Relaxed surfaces of LiCa3Ni8O16 (P1)

Miller indices refer to the conventional cell with roughly a = 8.8 Å, b = 2.9 Å, c = 10.3 Å, alpha = 90.1°, beta = 90.2°, gamma = 90.0°. A slab's termination, or an adsorbate's site, needn't be the most stable one. Unless it was free, the lattice is the bulk crystal's, which may come from another functional.

A (100) slab (6 Ca, 2 Li, 16 Ni and 32 O atoms, net moment 14 μB), relaxed in r2SCAN with the first 28 atoms held:
56
Lattice="2.9122 0 0 -0.0083 10.3544 0 0 0 32.4745" pbc="T T F"
Ca 1.456 3.543 11.922
O 0.002 1.646 12.23
O -0.002 4.938 13.1
Ni 1.446 6.212 13.366
O 1.454 9.503 13.383
Ni 1.46 1.147 13.507
O 2.898 7.361 13.831
O 1.46 3.037 14.353
Ni -0.001 9.137 14.602
O 0.005 0.725 14.76
Ni 0 4.192 14.843
O 1.461 5.373 15.14
O 1.456 8.761 15.807
Li 2.128 6.919 16.153
Ca 1.456 1.654 16.322
O -0.002 3.549 16.635
O 2.908 0.259 17.476
O 1.454 6.001 17.718
Ni 1.439 9.314 17.704
Ni 1.453 4.057 17.899
O 2.893 8.167 18.211
O 1.453 2.22 18.72
Ni 2.905 6.391 18.87
Ni 2.908 1.053 19.213
O -0.004 4.494 19.157
O 1.443 10.176 19.52
O 1.448 6.807 20.149
Ca 2.902 8.678 20.582
Ca 1.47 1.675 7.681
O 0.017 3.4 7.935
O 0.01 0.03 8.211
O 1.45 5.883 8.822
Ni 1.455 9.196 8.857
Ni 1.46 3.986 9.102
O -0.003 8.098 9.371
O 1.461 2.197 9.88
Ni 2.907 6.33 9.958
O 2.901 4.465 10.312
Ni 0.005 1.011 10.36
O 1.453 10.123 10.604
O 1.449 6.754 11.235
Ca -0.004 8.641 11.731
Ca 1.453 3.536 20.769
O 2.907 1.647 21.259
O -0.002 5.004 21.84
Ni 1.452 6.223 22.151
O 1.441 9.642 22.2
Ni 1.451 1.197 22.548
O 2.904 7.405 22.577
O 1.453 3.01 23.158
Ni 2.896 9.164 23.37
Ni -0.002 4.141 23.605
O 2.906 0.708 23.67
O 1.457 5.364 24.047
O 1.438 8.664 24.437
Li 0.062 6.831 24.469

A (30-2) slab (15 Ca, 5 Li, 40 Ni and 80 O atoms, net moment 38 μB), relaxed in r2SCAN with the first 42 atoms held:
140
Lattice="2.9122 0 0 -0.0167 35.6537 0 0 0 27.4174" pbc="T T F"
O 2.904 11.861 11.733
O 1.447 33.403 11.925
O 2.894 19.836 12.074
O 0.005 0.282 12.161
O 1.452 7.231 12.174
O 1.457 17.461 12.23
O 1.446 30.059 12.223
O -0.006 15.137 12.628
O 1.45 21.92 12.744
O -0.012 28.038 12.728
O -0.002 4.765 12.801
O 1.46 2.493 12.95
O -0.01 24.661 12.977
O 1.447 10.47 13.293
Ni 2.897 29.829 13.417
Ca 2.906 8.643 13.476
Ni 2.904 11.693 13.635
Ni -0.005 20.999 13.623
Ca 1.444 26.462 13.646
Ni 1.446 5.741 13.662
O 2.885 31.698 13.722
O 1.449 12.951 13.783
Ni 1.448 23.596 13.84
Ni 1.431 32.946 13.848
Ni 0 3.255 13.947
Li 2.124 18.305 13.874
Ca 1.456 0.318 13.978
Ni 1.449 14.953 13.978
O 2.892 34.188 14.292
O 1.452 20.077 14.484
O 2.898 6.51 14.633
O -0.007 22.609 14.72
O 1.44 29.558 14.733
O 1.461 4.135 14.789
O 1.45 16.733 14.782
O 2.911 1.81 15.187
O 1.454 8.593 15.303
O 2.904 14.712 15.287
O 2.898 27.092 15.36
O 2.906 11.334 15.536
O 1.448 24.821 15.509
O 1.435 32.798 15.853
O 0.085 31.104 7.394
O -0.007 19.044 7.615
O 1.453 12.963 7.708
O 0.002 6.151 7.806
Ni 1.54 32.19 7.901
O 1.458 1.629 8.001
O 1.545 28.95 7.954
O -0.004 15.581 8.06
O 0.083 33.355 8.167
Ca 1.451 17.488 8.372
Ca -0.013 35.573 8.423
Ni 0.002 2.804 8.469
Ni -0.003 12.068 8.522
Ni -0.005 20.577 8.487
O 0.004 22.567 8.532
O 1.458 3.993 8.728
Ni 1.463 23.8 8.67
O 0.013 25.127 8.71
Ni 0.086 29.849 8.74
Ni 1.453 14.609 8.799
Ni 1.459 5.899 8.898
Ca 1.482 26.936 8.891
Li 2.808 9.346 9.153
O 1.453 10.991 9.221
O 1.543 30.864 9.462
O 1.459 7.703 9.567
O -0.004 13.704 9.65
O 1.449 20.509 9.831
O 0.061 28.451 10.1
O 1.45 35.163 10.136
O 0.002 5.68 10.183
O -0.005 18.086 10.231
O 1.454 15.82 10.387
O 0.004 2.242 10.455
O 1.46 23.84 10.65
Ni 0 7.474 10.841
Ca -0.004 22.02 10.933
Ni 0.007 25.054 11.005
Ca 1.457 4.074 11.108
O 2.904 9.349 11.122
Ni 1.443 19.037 11.119
O 1.47 26.324 11.139
Ni -0.005 34.303 11.106
Li 1.675 31.59 11.209
Ni 1.462 1.22 11.275
Ni 1.447 10.611 11.27
Ni -0.004 16.571 11.372
Ni 1.481 28.283 11.421
Ca 1.45 13.655 11.472
Ni 2.902 16.498 15.989
Ca 2.893 31.013 16.03
Ni 0.004 7.642 16.178
Ca 1.448 13.105 16.159
Ni 1.441 28.173 16.196
Ni 2.891 34.026 16.212
Li 2.09 4.932 16.425
Ni 1.452 10.25 16.444
O 2.891 18.349 16.376
Ni 1.452 1.636 16.527
Ni 1.436 19.593 16.463
Ca 1.445 22.531 16.494
Ni -0.011 25.538 16.478
O 1.435 35.216 16.504
O 2.896 20.793 16.888
O 1.467 6.732 17.069
O 2.896 28.936 17.212
O -0.002 9.175 17.331
O 1.451 3.431 17.409
O 1.445 16.269 17.361
O 1.443 26.342 17.521
O 2.9 24.04 17.62
O 2.908 1.342 17.835
O 2.903 13.898 17.825
O 1.438 31.085 17.955
O 1.449 11.326 18.344
Ni 2.907 3.036 18.587
Ca 2.897 17.746 18.614
Ni 1.446 14.822 18.675
Ni 2.895 30.09 18.724
Ca 1.452 8.801 18.934
O 1.441 19.506 18.853
Ni 2.897 20.857 18.872
Ni 1.444 24.024 18.882
O 1.443 26.006 18.927
Ca 1.436 35.634 18.873
Ni 2.905 12.346 19.044
Li -0.013 27.599 19.031
Ni 1.444 5.982 19.102
O 1.442 22.122 19.057
O 2.893 33.786 19.067
O 2.901 4.813 19.16
O 1.439 29.132 19.442
Ni 1.438 32.541 19.401
O 2.905 7.191 19.518
O 2.902 15.645 19.523
O 1.455 2.472 19.646
O 1.448 13.281 19.816
O 2.894 31.49 19.998

A (10-1) slab (6 Ca, 2 Li, 16 Ni and 32 O atoms, net moment 14.7 μB), relaxed in r2SCAN with the first 21 atoms held:
56
Lattice="2.9122 0 0 -0.0042 13.5699 0 0 0 28.3654" pbc="T T F"
Ni 2.904 10.55 11.895
Ni 1.438 13.046 12.084
Ca 2.902 2.362 12.449
O 1.443 4.19 12.614
O 2.902 8.898 12.841
O 1.453 11.256 12.888
O 2.894 0.048 13.183
Ni 2.9 5.327 13.18
O 1.444 6.534 13.563
Ni 1.445 8.464 14.132
O 1.45 1.968 14.234
Li 2.12 11.775 14.662
Ni 2.907 0.898 14.923
O 2.902 4.616 14.979
O 1.446 10.06 15.257
O 2.9 7.98 15.372
Ni 1.448 3.407 15.626
O 1.448 13.4 15.595
Ca 1.444 6.259 15.976
O 2.905 2.272 16.304
Ni 2.897 9.608 16.386
O 1.449 7.733 7.633
Ni 2.904 6.684 8.253
Li 2.885 3.852 8.427
O 2.905 10.199 8.458
O 1.446 2.296 8.583
O 1.448 5.502 8.728
O 2.904 0.113 8.767
Ni 1.449 9.118 9.007
Ca 1.445 12.045 9.168
Ni 2.902 1.689 9.611
O 2.905 8.073 9.669
O 2.901 3.504 10.338
Ni 1.445 4.702 10.665
O 1.45 9.998 10.781
O 1.444 1.211 10.888
O 2.902 12.232 11.062
O 2.901 5.857 11.321
Ca 1.447 7.662 11.438
O 2.887 11.339 17.109
O 1.445 4.293 17.494
Ni 1.432 12.528 17.459
O 1.443 9.108 17.581
O 2.901 6.513 17.872
Ca 1.445 1.836 17.971
O 2.896 0.064 18.115
Ni 2.901 4.815 18.634
Ni 1.445 7.329 18.858
Ca 2.893 10.243 19.179
O 2.901 3.105 19.471
O 1.445 5.392 19.678
O 1.436 11.904 19.722
O 2.901 8.075 19.777
Ni 2.892 13.207 20.054
O 1.441 0.801 20.583
Ni 1.444 2.629 20.586

A (100) slab (12 Ca, 4 Li, 32 Ni and 64 O atoms, net moment 28 μB), relaxed in r2SCAN with the first 58 atoms held:
112
Lattice="5.8244 0 0 -0.0083 10.3544 0 0 0 32.6438" pbc="T T F"
Ca 1.456 3.543 11.922
Ca 4.369 3.543 11.922
O 0.002 1.646 12.23
O 2.915 1.646 12.23
O -0.002 4.938 13.1
O 2.91 4.938 13.1
Ni 1.446 6.212 13.366
Ni 4.358 6.212 13.366
O 1.454 9.503 13.383
O 4.366 9.503 13.383
Ni 1.46 1.147 13.507
Ni 4.372 1.147 13.507
O 2.898 7.361 13.831
O 5.811 7.361 13.831
O 1.46 3.037 14.353
O 4.373 3.037 14.353
Ni -0.001 9.137 14.602
Ni 2.911 9.137 14.602
O 0.005 0.725 14.76
O 2.917 0.725 14.76
Ni 0 4.192 14.843
Ni 2.912 4.192 14.843
O 1.461 5.373 15.14
O 4.373 5.373 15.14
O 1.456 8.761 15.807
O 4.368 8.761 15.807
Li 2.128 6.919 16.153
Li 5.04 6.919 16.153
Ca 1.456 1.654 16.322
Ca 4.369 1.654 16.322
O -0.002 3.549 16.635
O 2.911 3.549 16.635
O 2.908 0.259 17.476
O 5.82 0.259 17.476
O 1.454 6.001 17.718
O 4.366 6.001 17.718
Ni 1.439 9.314 17.704
Ni 4.351 9.314 17.704
Ni 1.453 4.057 17.899
Ni 4.365 4.057 17.899
O 2.893 8.167 18.211
O 5.805 8.167 18.211
O 1.453 2.22 18.72
O 4.365 2.22 18.72
Ni 2.905 6.391 18.87
Ni 5.817 6.391 18.87
Ni 2.908 1.053 19.213
Ni 5.821 1.053 19.213
O -0.004 4.494 19.157
O 2.908 4.494 19.157
O 1.443 10.176 19.52
O 4.356 10.176 19.52
O 1.448 6.807 20.149
O 4.36 6.807 20.149
Ca 2.902 8.678 20.582
Ca 5.814 8.678 20.582
Ca 1.452 3.578 20.734
Ca 4.364 3.578 20.734
Ca 4.369 1.736 7.649
O 2.961 3.577 8.033
O 5.773 3.578 8.033
O 2.982 0.1 8.502
O 5.76 0.101 8.502
O 1.453 5.9 8.845
O 4.365 5.907 8.844
Ni 1.45 9.294 8.923
Ni 4.363 9.245 8.972
Ni 1.454 3.957 9.104
Ni 4.366 4.043 9.152
O -0.002 8.143 9.388
O 2.903 8.143 9.388
O 1.456 2.215 9.93
O 4.369 2.235 9.891
Ni 0.002 6.356 9.972
Ni 2.902 6.356 9.972
Ni 0.009 1.039 10.339
Ni 2.906 1.039 10.338
O 0.013 4.463 10.314
O 2.896 4.463 10.314
O 1.451 10.163 10.686
O 4.363 10.173 10.715
O 4.363 6.765 11.245
O 1.45 6.772 11.257
Ca -0.003 8.652 11.746
Ca 2.906 8.652 11.746
O 2.907 1.707 21.082
O 5.822 1.707 21.082
O 0.02 4.991 21.876
O 2.882 4.991 21.876
Ni 4.362 6.214 22.147
Ni 1.45 6.224 22.164
O 1.445 9.564 22.189
O 4.357 9.554 22.199
Ni 1.452 1.212 22.405
Ni 4.365 1.232 22.475
O 0.006 7.39 22.602
O 2.89 7.39 22.602
O 4.364 3.052 23.255
O 1.452 2.978 23.401
Ni 2.916 9.138 23.362
Ni 5.797 9.137 23.362
O 2.927 0.655 23.698
O 5.803 0.655 23.698
Ni -0.002 4.174 23.662
Ni 2.906 4.175 23.662
O 1.452 5.375 24.14
O 4.365 5.383 24.11
Li 2.97 6.785 24.429
Li 5.782 6.777 24.428
O 4.355 8.654 24.485
O 1.444 8.8 24.559
Ca 1.453 0.639 25.197
